Relaxed structures from a DFT study of SiH2I2 adsorbed on fluorinated β-Ga2O3(010), with 2.9 terminal F and 8.7 bridging F per nm²

They can include metastable forms and reference structures, such as a clean host or a free molecule. Learned potentials proposed many of the starting structures, and made any amorphous part.

A slab (F32Ga48H2I2O56Si), relaxed in r2SCAN+rVV10 with the first 48 atoms held:
141
Lattice="11.595 0 0 -2.9132 11.8541 0 0 0 31" pbc="T T F"
F 0.421 1.846 5.002
F 6.207 1.847 5.006
F 2.45 10.017 5.001
F 8.243 10.016 5
F 1.438 5.93 5.186
F 7.235 5.929 5.186
F 4.337 5.929 5.371
F 10.134 5.93 5.371
Ga 0.072 5.023 6.224
Ga 5.868 5.022 6.224
Ga 2.802 6.839 6.224
Ga 8.6 6.838 6.224
F 1.545 0.019 6.572
F 7.342 0.02 6.572
Ga 1.179 1.976 6.566
Ga 6.975 1.976 6.567
O 1.456 3.825 6.609
F 4.438 3.794 6.647
O 7.253 3.825 6.608
F 10.237 3.793 6.646
O 1.418 8.035 6.608
O 7.216 8.034 6.609
F -1.565 8.067 6.646
F 4.232 8.066 6.645
Ga 1.692 9.885 6.566
Ga 7.489 9.884 6.566
F 1.327 11.842 6.574
F 7.125 11.844 6.573
O 0.003 5.939 7.832
O 2.871 5.923 7.832
O 5.801 5.938 7.832
O 8.669 5.922 7.832
O 2.711 2.022 7.922
O 8.508 2.022 7.923
Ga 2.882 4.02 7.894
Ga 8.68 4.019 7.893
Ga -0.009 7.841 7.893
Ga 5.79 7.84 7.894
O 0.161 9.838 7.921
O 5.959 9.839 7.92
Ga 4.268 1.071 8.055
Ga 10.066 1.071 8.054
O 0.104 1.823 8.086
O 5.9 1.823 8.087
O 2.77 10.037 8.085
O 8.567 10.038 8.085
Ga -1.396 10.79 8.053
Ga 4.402 10.79 8.053
Ga -0.032 4.845 9.318
Ga 5.758 4.849 9.322
Ga 2.908 7.016 9.315
Ga 8.706 7.01 9.325
O 4.157 3.961 9.375
O 9.953 3.972 9.376
O -1.285 7.891 9.371
O 4.514 7.895 9.37
O 1.536 3.837 9.471
O 7.334 3.854 9.469
O 1.333 8.014 9.469
O 7.136 8.018 9.471
O 4.264 0.057 9.583
O 10.057 0.063 9.586
Ga 1.344 1.843 9.566
Ga 7.139 1.86 9.559
Ga 1.529 10.002 9.561
Ga 7.338 10.008 9.566
O -1.394 11.784 9.608
O 4.404 11.802 9.586
O 2.815 5.978 10.845
Ga 2.982 4.061 10.893
Ga 8.774 4.091 10.889
O 0.069 5.865 10.858
O 5.859 5.879 10.859
O 8.603 6.004 10.875
Ga -0.117 7.783 10.889
Ga 5.693 7.792 10.883
O 2.788 2.069 10.991
O 8.584 2.094 10.983
O 0.08 9.781 10.995
O 5.879 9.782 10.984
Ga 4.364 1.077 11.122
Ga 10.153 1.086 11.126
O 0.182 1.932 11.091
O 5.963 1.967 11.074
O 2.702 9.896 11.076
O 8.498 9.911 11.094
Ga 4.304 10.78 11.126
Ga -1.49 10.79 11.184
O 4.446 7.758 12.35
O 4.225 4.115 12.371
O 10.01 4.122 12.366
Ga 0.06 4.841 12.381
Ga 5.852 4.877 12.395
Ga 2.822 6.997 12.364
Ga 8.627 7.024 12.413
O -1.326 7.74 12.371
Ga 7.238 1.923 12.549
O 1.62 3.904 12.52
O 7.399 3.915 12.521
O 1.267 7.939 12.502
O 7.053 7.956 12.537
O 7.247 0.021 12.614
O 10.087 0.013 12.62
Ga 1.44 1.879 12.589
Ga 1.416 9.942 12.555
Ga 7.213 9.966 12.565
O 1.416 11.844 12.611
O -1.459 11.825 12.728
O 2.878 2.115 13.842
F -0.128 2.188 13.771
F 5.687 2.153 13.816
F 2.982 9.717 13.796
F 8.723 9.752 13.821
O 8.642 2.135 13.859
Ga 3.13 3.959 13.874
Ga 8.93 3.977 13.879
F 0.1 5.907 13.881
F 2.795 5.928 13.853
F 8.517 5.902 13.865
F 5.853 5.954 13.887
Ga -0.208 7.863 13.893
Ga 5.513 7.913 13.868
O 0.018 9.714 13.874
O 5.786 9.756 13.855
Ga 4.271 0.919 14.207
Ga 10.018 0.943 14.222
Ga 4.4 10.959 14.221
Ga -1.382 10.869 14.362
F 5.803 0.001 15.079
F 11.441 0.114 15.12
F -1.414 7.645 15.197
F 2.994 0.026 15.273
F 8.628 0.021 15.27
F 4.7 7.774 15.421
F 3.772 4.138 15.49
F 9.666 4.133 15.461
I 1.612 7.795 16.366
I -1.81 10.079 17.088
H -1.359 6.811 17.507
Si -0.509 8.004 17.583
H -0.092 8.289 18.973

A slab (F32Ga48H2I2O56Si), relaxed in r2SCAN+rVV10 with the first 48 atoms held:
141
Lattice="11.595 0 0 -2.9132 11.8541 0 0 0 31" pbc="T T F"
F 0.421 1.846 5.002
F 6.207 1.847 5.006
F 2.45 10.017 5.001
F 8.243 10.016 5
F 1.438 5.93 5.186
F 7.235 5.929 5.186
F 4.337 5.929 5.371
F 10.134 5.93 5.371
Ga 0.072 5.023 6.224
Ga 5.868 5.022 6.224
Ga 2.802 6.839 6.224
Ga 8.6 6.838 6.224
F 1.545 0.019 6.572
F 7.342 0.02 6.572
Ga 1.179 1.976 6.566
Ga 6.975 1.976 6.567
O 1.456 3.825 6.609
F 4.438 3.794 6.647
O 7.253 3.825 6.608
F 10.237 3.793 6.646
O 1.418 8.035 6.608
O 7.216 8.034 6.609
F -1.565 8.067 6.646
F 4.232 8.066 6.645
Ga 1.692 9.885 6.566
Ga 7.489 9.884 6.566
F 1.327 11.842 6.574
F 7.125 11.844 6.573
O 0.003 5.939 7.832
O 2.871 5.923 7.832
O 5.801 5.938 7.832
O 8.669 5.922 7.832
O 2.711 2.022 7.922
O 8.508 2.022 7.923
Ga 2.882 4.02 7.894
Ga 8.68 4.019 7.893
Ga -0.009 7.841 7.893
Ga 5.79 7.84 7.894
O 0.161 9.838 7.921
O 5.959 9.839 7.92
Ga 4.268 1.071 8.055
Ga 10.066 1.071 8.054
O 0.104 1.823 8.086
O 5.9 1.823 8.087
O 2.77 10.037 8.085
O 8.567 10.038 8.085
Ga -1.396 10.79 8.053
Ga 4.402 10.79 8.053
Ga -0.039 4.848 9.322
Ga 5.765 4.848 9.322
Ga 2.907 7.008 9.326
Ga 8.705 7.016 9.315
O 4.156 3.975 9.377
O 9.956 3.959 9.374
O -1.283 7.891 9.372
O 4.513 7.886 9.377
O 7.333 3.84 9.472
O 1.538 3.854 9.47
O 1.337 8.014 9.469
O 7.13 8.011 9.465
O 4.262 0.064 9.589
O 10.061 0.062 9.585
Ga 7.137 1.848 9.568
Ga 1.341 1.861 9.561
Ga 1.539 10.007 9.563
Ga 7.322 10.004 9.555
O -1.391 11.803 9.585
O 4.403 11.79 9.602
O 8.611 5.974 10.843
Ga 2.979 4.088 10.892
Ga 8.78 4.064 10.891
O 0.064 5.87 10.863
O 5.865 5.864 10.867
O 2.812 6.003 10.879
Ga -0.101 7.784 10.884
Ga 5.681 7.782 10.895
O 2.785 2.093 10.985
O 8.582 2.079 10.994
O 0.081 9.778 10.981
O 5.876 9.778 10.976
Ga 4.355 1.087 11.131
Ga 10.16 1.087 11.124
O 5.972 1.946 11.091
O 0.167 1.972 11.078
O 2.703 9.899 11.084
O 8.5 9.901 11.066
Ga -1.491 10.781 11.125
Ga 4.306 10.787 11.169
O 4.211 4.112 12.371
O 10.012 4.127 12.378
Ga 0.053 4.872 12.403
Ga 5.845 4.85 12.396
Ga 2.834 7.026 12.414
Ga 8.627 6.984 12.368
O -1.348 7.747 12.351
O 4.489 7.721 12.408
O 1.603 3.913 12.537
O 7.402 3.907 12.539
O 1.254 7.949 12.53
O 7.076 7.936 12.482
Ga 7.219 9.955 12.535
O 1.449 0.015 12.616
O 4.296 0.004 12.619
O 10.123 -0.001 12.61
Ga 1.441 1.917 12.56
Ga 7.233 1.889 12.587
Ga 1.409 9.957 12.555
O 4.328 11.84 12.693
F -0.117 2.142 13.815
O 8.67 2.111 13.85
F 5.671 2.159 13.799
F 2.918 9.731 13.791
O 5.789 9.733 13.798
F 8.772 9.718 13.782
O -0.016 9.75 13.848
O 2.858 2.118 13.858
Ga 3.129 3.963 13.885
Ga 8.921 3.957 13.884
F 2.751 5.917 13.878
F 5.818 5.916 13.912
F 8.549 5.928 13.864
F 0.068 5.953 13.891
Ga -0.289 7.908 13.875
Ga 5.659 7.873 13.894
Ga 4.236 0.915 14.233
Ga 10.053 0.906 14.22
Ga -1.401 10.951 14.224
Ga 4.392 10.891 14.318
F 5.696 0.04 15.106
F 8.675 11.846 15.078
F 2.849 0.006 15.268
F 4.292 7.87 15.255
F 5.835 11.851 15.265
F -1.114 7.772 15.417
F 3.865 4.137 15.461
F 9.6 4.144 15.48
H 4.266 10.033 15.973
I 7.058 7.904 16.331
Si 4.732 8.825 16.818
H 3.734 7.982 17.485
I 5.34 10.338 18.722

A slab (F32Ga48H2I2O56Si), relaxed in r2SCAN+rVV10 with the first 48 atoms held:
141
Lattice="11.595 0 0 -2.9132 11.8541 0 0 0 31" pbc="T T F"
F 0.421 1.846 5.002
F 6.207 1.847 5.006
F 2.45 10.017 5.001
F 8.243 10.016 5
F 1.438 5.93 5.186
F 7.235 5.929 5.186
F 4.337 5.929 5.371
F 10.134 5.93 5.371
Ga 0.072 5.023 6.224
Ga 5.868 5.022 6.224
Ga 2.802 6.839 6.224
Ga 8.6 6.838 6.224
F 1.545 0.019 6.572
F 7.342 0.02 6.572
Ga 1.179 1.976 6.566
Ga 6.975 1.976 6.567
O 1.456 3.825 6.609
F 4.438 3.794 6.647
O 7.253 3.825 6.608
F 10.237 3.793 6.646
O 1.418 8.035 6.608
O 7.216 8.034 6.609
F -1.565 8.067 6.646
F 4.232 8.066 6.645
Ga 1.692 9.885 6.566
Ga 7.489 9.884 6.566
F 1.327 11.842 6.574
F 7.125 11.844 6.573
O 0.003 5.939 7.832
O 2.871 5.923 7.832
O 5.801 5.938 7.832
O 8.669 5.922 7.832
O 2.711 2.022 7.922
O 8.508 2.022 7.923
Ga 2.882 4.02 7.894
Ga 8.68 4.019 7.893
Ga -0.009 7.841 7.893
Ga 5.79 7.84 7.894
O 0.161 9.838 7.921
O 5.959 9.839 7.92
Ga 4.268 1.071 8.055
Ga 10.066 1.071 8.054
O 0.104 1.823 8.086
O 5.9 1.823 8.087
O 2.77 10.037 8.085
O 8.567 10.038 8.085
Ga -1.396 10.79 8.053
Ga 4.402 10.79 8.053
Ga -0.033 4.849 9.319
Ga 5.765 4.852 9.325
Ga 2.911 7.005 9.333
Ga 8.706 7.012 9.321
O 4.156 3.979 9.383
O 9.958 3.968 9.37
O -1.283 7.892 9.376
O 4.519 7.883 9.381
O 7.338 3.849 9.47
O 1.54 3.853 9.471
O 1.337 8.01 9.47
O 7.132 8.009 9.47
O 4.266 0.061 9.59
O 10.059 0.057 9.585
Ga 1.346 1.859 9.555
Ga 7.137 1.858 9.561
Ga 1.533 10.002 9.559
Ga 7.328 9.998 9.559
O -1.391 11.799 9.586
O 4.405 11.8 9.587
Ga 2.987 4.086 10.905
Ga 8.787 4.079 10.885
O 0.065 5.873 10.86
O 5.87 5.861 10.874
O 2.812 5.999 10.886
O 8.617 5.991 10.865
Ga -0.107 7.783 10.892
Ga 5.689 7.778 10.909
O 2.792 2.09 10.969
O 8.587 2.084 10.983
O 0.085 9.774 10.982
O 5.88 9.778 10.985
Ga 4.36 1.085 11.133
Ga 10.156 1.076 11.127
O 0.165 1.958 11.069
O 5.965 1.969 11.078
O 2.703 9.896 11.076
O 8.499 9.889 11.074
Ga -1.494 10.769 11.122
Ga 4.306 10.775 11.127
O 4.213 4.123 12.409
O 10.032 4.091 12.355
Ga 0.062 4.861 12.389
Ga 5.852 4.862 12.411
Ga 2.846 7.02 12.427
Ga 8.621 7.015 12.391
O -1.334 7.749 12.382
O 4.486 7.737 12.39
Ga 1.44 1.907 12.535
O 1.608 3.897 12.527
O 7.413 3.91 12.538
O 1.271 7.953 12.542
O 7.061 7.951 12.522
O 1.452 0.008 12.608
O 4.332 0.002 12.628
O 7.263 0.013 12.617
Ga 7.247 1.913 12.552
Ga 7.21 9.934 12.553
Ga 1.421 9.957 12.554
O 7.208 11.838 12.618
F -0.112 2.127 13.81
O 2.876 2.087 13.792
F 5.705 2.138 13.803
O 8.675 2.1 13.847
F 8.787 9.729 13.796
O -0.004 9.759 13.84
F 2.961 9.755 13.789
Ga 3.109 3.944 13.915
Ga 8.954 3.944 13.865
F 0.066 5.925 13.876
F 2.726 5.893 13.87
F 5.885 5.927 13.916
F 8.608 5.903 13.856
Ga -0.233 7.901 13.887
O 5.787 9.751 13.862
Ga 5.536 7.897 13.971
Ga 4.265 0.919 14.241
Ga 10.056 0.898 14.223
Ga 4.401 10.949 14.222
Ga -1.378 10.959 14.216
F 5.803 0.013 15.097
F 8.673 11.844 15.089
F 4.284 7.751 15.212
F 2.887 0.013 15.271
F 8.694 -0.001 15.274
F 9.661 4.107 15.459
F -0.853 7.75 15.512
H 7.217 4.772 16.077
I 3.882 3.959 16.299
I 7.433 8.002 16.268
Si 7.379 5.712 17.195
F 8.746 5.494 17.953
H 6.286 5.658 18.178

A slab (F32Ga48H2I2O56Si), relaxed in r2SCAN+rVV10 with the first 48 atoms held:
141
Lattice="11.595 0 0 -2.9132 11.8541 0 0 0 31" pbc="T T F"
F 0.421 1.846 5.002
F 6.207 1.847 5.006
F 2.45 10.017 5.001
F 8.243 10.016 5
F 1.438 5.93 5.186
F 7.235 5.929 5.186
F 4.337 5.929 5.371
F 10.134 5.93 5.371
Ga 0.072 5.023 6.224
Ga 5.868 5.022 6.224
Ga 2.802 6.839 6.224
Ga 8.6 6.838 6.224
F 1.545 0.019 6.572
F 7.342 0.02 6.572
Ga 1.179 1.976 6.566
Ga 6.975 1.976 6.567
O 1.456 3.825 6.609
F 4.438 3.794 6.647
O 7.253 3.825 6.608
F 10.237 3.793 6.646
O 1.418 8.035 6.608
O 7.216 8.034 6.609
F -1.565 8.067 6.646
F 4.232 8.066 6.645
Ga 1.692 9.885 6.566
Ga 7.489 9.884 6.566
F 1.327 11.842 6.574
F 7.125 11.844 6.573
O 0.003 5.939 7.832
O 2.871 5.923 7.832
O 5.801 5.938 7.832
O 8.669 5.922 7.832
O 2.711 2.022 7.922
O 8.508 2.022 7.923
Ga 2.882 4.02 7.894
Ga 8.68 4.019 7.893
Ga -0.009 7.841 7.893
Ga 5.79 7.84 7.894
O 0.161 9.838 7.921
O 5.959 9.839 7.92
Ga 4.268 1.071 8.055
Ga 10.066 1.071 8.054
O 0.104 1.823 8.086
O 5.9 1.823 8.087
O 2.77 10.037 8.085
O 8.567 10.038 8.085
Ga -1.396 10.79 8.053
Ga 4.402 10.79 8.053
Ga -0.032 4.847 9.32
Ga 5.763 4.847 9.319
Ga 2.916 7.01 9.322
Ga 8.705 7.016 9.313
O 4.156 3.972 9.38
O 9.956 3.969 9.379
O -1.282 7.891 9.374
O 4.516 7.899 9.374
O 1.536 3.845 9.471
O 7.338 3.849 9.471
O 1.337 8.004 9.466
O 7.136 8.022 9.469
O 4.269 0.058 9.588
O 10.063 0.078 9.611
Ga 1.336 1.854 9.562
Ga 7.14 1.86 9.561
Ga 1.532 10.001 9.557
Ga 7.326 10.019 9.566
O -1.388 11.798 9.584
O 4.405 11.804 9.582
Ga 2.979 4.071 10.899
Ga 8.787 4.081 10.893
O 0.057 5.855 10.871
O 5.855 5.882 10.851
O 2.808 5.984 10.859
O 8.61 5.995 10.854
Ga -0.098 7.773 10.884
Ga 5.694 7.802 10.892
O 2.792 2.084 10.97
O 8.591 2.088 10.996
O 0.092 9.768 10.976
O 5.883 9.793 10.986
Ga 4.361 1.077 11.134
O 0.167 1.957 11.086
O 5.965 1.965 11.076
O 2.709 9.88 11.071
O 8.488 9.925 11.087
Ga -1.482 10.767 11.119
Ga 4.304 10.776 11.117
Ga 10.158 1.069 11.191
O 4.203 4.131 12.399
O 9.992 4.129 12.422
Ga 0.049 4.841 12.402
Ga 5.829 4.885 12.384
Ga 2.82 6.991 12.392
Ga 8.615 7.049 12.359
O 4.453 7.736 12.368
O -1.331 7.755 12.354
Ga 1.451 1.887 12.549
Ga 7.249 1.901 12.548
O 1.615 3.908 12.538
O 7.381 3.929 12.504
O 1.261 7.933 12.522
O 7.046 7.965 12.506
Ga 1.434 9.94 12.549
O 7.259 0.002 12.607
Ga 7.234 9.986 12.594
O -1.417 11.841 12.606
O 1.439 11.839 12.62
O 10.135 0.038 12.736
F -0.057 2.135 13.807
O 2.896 2.083 13.789
F 5.715 2.135 13.798
O 8.655 2.146 13.842
F 8.602 5.987 13.842
F 2.984 9.695 13.805
O 5.799 9.744 13.85
F 8.801 9.67 13.762
Ga 3.119 3.938 13.918
Ga 8.799 4.01 13.861
F 0.078 5.916 13.894
F 2.781 5.933 13.888
F 5.915 5.943 13.88
Ga -0.259 7.884 13.876
Ga 5.538 7.904 13.878
O 0.035 9.727 13.853
Ga 4.281 0.906 14.235
Ga -1.333 10.92 14.216
Ga 4.394 10.93 14.208
Ga 10.045 0.992 14.376
F -2.73 11.754 15.106
F 2.874 11.846 15.079
F 0.055 11.845 15.267
F 5.647 11.84 15.275
F -0.972 7.739 15.463
F 4.805 7.729 15.455
F 8.902 4.257 15.613
H 7.29 2.446 16.267
I 3.929 3.987 16.286
I 10.49 1.908 16.945
Si 8.158 2.757 17.404
H 8.243 4.105 17.971
F 7.712 1.795 18.595

A slab (F32Ga48H2I2O56Si), relaxed in r2SCAN+rVV10 with the first 48 atoms held:
141
Lattice="11.595 0 0 -2.9132 11.8541 0 0 0 31" pbc="T T F"
F 0.421 1.846 5.002
F 6.207 1.847 5.006
F 2.45 10.017 5.001
F 8.243 10.016 5
F 1.438 5.93 5.186
F 7.235 5.929 5.186
F 4.337 5.929 5.371
F 10.134 5.93 5.371
Ga 0.072 5.023 6.224
Ga 5.868 5.022 6.224
Ga 2.802 6.839 6.224
Ga 8.6 6.838 6.224
F 1.545 0.019 6.572
F 7.342 0.02 6.572
Ga 1.179 1.976 6.566
Ga 6.975 1.976 6.567
O 1.456 3.825 6.609
F 4.438 3.794 6.647
O 7.253 3.825 6.608
F 10.237 3.793 6.646
O 1.418 8.035 6.608
O 7.216 8.034 6.609
F -1.565 8.067 6.646
F 4.232 8.066 6.645
Ga 1.692 9.885 6.566
Ga 7.489 9.884 6.566
F 1.327 11.842 6.574
F 7.125 11.844 6.573
O 0.003 5.939 7.832
O 2.871 5.923 7.832
O 5.801 5.938 7.832
O 8.669 5.922 7.832
O 2.711 2.022 7.922
O 8.508 2.022 7.923
Ga 2.882 4.02 7.894
Ga 8.68 4.019 7.893
Ga -0.009 7.841 7.893
Ga 5.79 7.84 7.894
O 0.161 9.838 7.921
O 5.959 9.839 7.92
Ga 4.268 1.071 8.055
Ga 10.066 1.071 8.054
O 0.104 1.823 8.086
O 5.9 1.823 8.087
O 2.77 10.037 8.085
O 8.567 10.038 8.085
Ga -1.396 10.79 8.053
Ga 4.402 10.79 8.053
Ga -0.033 4.847 9.32
Ga 5.76 4.852 9.325
Ga 2.91 7.01 9.324
Ga 8.706 7.017 9.317
O 4.157 3.967 9.373
O 9.956 3.968 9.371
O -1.282 7.893 9.376
O 4.514 7.893 9.374
O 1.535 3.839 9.473
O 7.336 3.852 9.467
O 1.335 8.009 9.468
O 7.136 8.021 9.472
O 4.266 0.055 9.583
O 10.058 0.072 9.6
Ga 1.34 1.847 9.568
Ga 7.141 1.86 9.556
Ga 1.53 9.999 9.557
Ga 7.331 10.014 9.566
O -1.386 11.79 9.598
O 4.405 11.804 9.581
Ga 2.984 4.063 10.892
Ga 8.778 4.085 10.879
O 0.063 5.863 10.864
O 5.861 5.88 10.862
O 2.809 5.979 10.859
O 8.61 6 10.861
Ga -0.106 7.777 10.891
Ga 5.688 7.794 10.893
O 2.79 2.074 10.989
O 8.586 2.087 10.992
O 0.087 9.773 10.994
O 5.881 9.785 10.986
Ga 4.364 1.078 11.121
O 0.182 1.929 11.095
O 5.962 1.971 11.066
O 2.711 9.888 11.068
O 8.492 9.934 11.089
Ga 4.309 10.782 11.119
Ga 10.158 1.079 11.159
Ga -1.483 10.784 11.158
O 4.215 4.115 12.363
O 10.019 4.103 12.352
Ga 0.062 4.84 12.392
Ga 5.839 4.876 12.401
Ga 2.823 6.975 12.399
Ga 8.61 7.025 12.386
O 4.447 7.743 12.371
O -1.344 7.754 12.37
Ga 7.233 1.921 12.54
O 1.617 3.896 12.531
O 7.405 3.934 12.507
O 1.267 7.925 12.515
O 7.054 7.967 12.527
Ga 1.445 9.937 12.544
O 7.25 0.015 12.605
Ga 1.447 1.892 12.586
Ga 7.227 9.973 12.58
O 1.429 11.845 12.608
O 10.098 0.027 12.685
O -1.422 11.838 12.682
F -0.118 2.104 13.791
F 5.707 2.162 13.787
Ga 8.915 3.995 13.846
F 2.979 9.691 13.8
F 8.79 9.743 13.77
O 2.877 2.101 13.867
O 8.606 2.159 13.874
Ga 3.143 3.947 13.896
F 0.085 5.928 13.872
F 2.785 5.904 13.895
F 8.58 5.939 13.872
F 5.907 5.963 13.875
Ga -0.248 7.868 13.878
Ga 5.528 7.915 13.884
O 0.07 9.706 13.866
O 5.797 9.763 13.856
Ga 4.309 0.932 14.209
Ga 4.374 10.935 14.209
Ga 9.935 0.96 14.296
Ga -1.255 10.902 14.289
F 5.802 0.005 15.06
F 8.477 0.04 15.295
F 4.152 4.087 15.33
F 0.218 11.823 15.295
F 9.751 4.152 15.381
F -1 7.753 15.455
F 4.784 7.766 15.457
I -2.905 11.824 16.12
I 1.404 4.165 16.832
F 10.12 2.577 17.523
H 9.958 5.106 17.665
Si -0.774 3.953 17.935
H -0.442 3.816 19.367
